Relaxed surfaces of Hf5Ge3B (P63/mcm)

Miller indices refer to the conventional cell with roughly a = 8.0 Å, c = 5.6 Å. A slab's termination, or an adsorbate's site, needn't be the most stable one. Unless it was free, the lattice is the bulk crystal's, which may come from another functional.

A (0001) slab (4 B, 12 Ge and 20 Hf atoms), relaxed in r2SCAN with the first 15 atoms held:
36
Lattice="8.0127 0 0 -4.0064 6.9392 0 0 0 26.1649" pbc="T T F"
Ge 3.188 0 11.687
Hf 6.084 0 11.687
Hf 0.964 1.67 11.687
Ge -1.594 2.761 11.687
Ge 2.412 4.178 11.687
Hf -3.042 5.269 11.687
B 0 0 13.082
Hf 4.006 2.313 13.082
Hf 0 4.626 13.082
Hf 1.929 0 14.478
Ge 4.824 0 14.478
Hf -0.964 1.67 14.478
Ge 1.594 2.761 14.478
Ge -2.412 4.178 14.478
Hf 3.042 5.269 14.478
Hf 4.006 2.313 7.521
Hf 0 4.626 7.521
Ge 4.851 0 8.675
Ge 1.581 2.738 8.675
Ge -2.426 4.201 8.675
Hf 1.994 0 9.103
Hf -0.997 1.727 9.103
Hf 3.009 5.212 9.103
B 0 0 10.224
Hf 4.006 2.313 10.244
Hf 0 4.626 10.244
B 0 0 15.977
Hf 4.006 2.313 16.07
Hf 0 4.626 16.07
Hf 6.019 0 17.108
Hf 0.997 1.727 17.108
Hf -3.009 5.213 17.108
Ge 3.18 0 17.213
Ge -1.59 2.754 17.213
Ge 2.416 4.185 17.213
B 0 0 18.028
